Relaxed structures: R-3c CaCO3(10-14) on P4/mmm Ca3BN3(110)

1 cell of CaCO3(10-14) on 1 of Ca3BN3(110), with [1-210] along [1-10]; the film is strained by +0.7% and +0.1% in the plane and +0.7% along its normal. The learned potential PET-MAD placed the film on the substrate, for up to three pairs of terminations. DFT then relaxed up to 6 Å on each side of the interface, with the rest of the substrate held and the rest of the film rigid, and the same atoms of each slab alone.

The strained slab of R-3c CaCO3(10-14) alone (12 C, 12 Ca and 36 O atoms), relaxed in r2SCAN+rVV10:
60
Lattice="5.0128 0 0 0 8.0988 0 0 0 30.24" pbc="T T F"
O 3.257 3.01 6.861
O 1.764 7.068 6.855
O 1.233 3.747 7.473
C 2.53 3.794 7.535
C 2.493 7.845 7.536
O 3.79 7.795 7.474
Ca 5.003 1.734 7.62
Ca 0.024 5.787 7.621
O 1.95 0.636 8.322
O 3.075 4.688 8.315
O 4.393 2.08 9.814
O 0.638 6.127 9.815
Ca 2.505 0.872 10.56
C 0.015 2.891 10.589
O 1.3 2.903 10.589
Ca 2.528 4.921 10.559
C 0.003 6.94 10.588
O 3.731 6.953 10.587
O 4.372 3.686 11.358
O 0.659 7.737 11.355
O 3.191 1.171 12.781
O 1.843 5.225 12.776
O 1.241 1.913 13.603
C 2.533 1.916 13.597
Ca 0.009 3.94 13.605
C 2.498 5.968 13.604
O 3.791 5.963 13.601
Ca 0.011 7.986 13.602
O 3.182 2.657 14.425
O 1.844 6.705 14.43
O 4.35 0.263 15.811
O 0.684 4.308 15.815
O 1.285 1.002 16.635
C 5.004 1.006 16.639
Ca 2.518 3.023 16.637
O 3.748 5.05 16.638
C 0.027 5.053 16.632
Ca 2.516 7.077 16.64
O 4.35 1.743 17.465
O 0.676 5.794 17.46
O 1.869 3.269 18.888
O 3.163 7.324 18.89
O 1.226 0.009 19.66
C 2.51 0.018 19.66
Ca 0.019 2.041 19.69
C 2.52 4.065 19.657
O 3.804 4.058 19.659
Ca 5.01 6.089 19.685
O 3.147 0.828 20.433
O 1.881 4.875 20.428
O 0.59 2.282 21.935
O 4.45 6.323 21.935
Ca 2.535 1.155 22.626
Ca 2.496 5.203 22.621
C 0.025 3.163 22.714
C 5.009 7.208 22.712
O 3.74 3.193 22.765
O 1.294 7.242 22.768
O 0.733 3.953 23.399
O 4.299 8.002 23.39
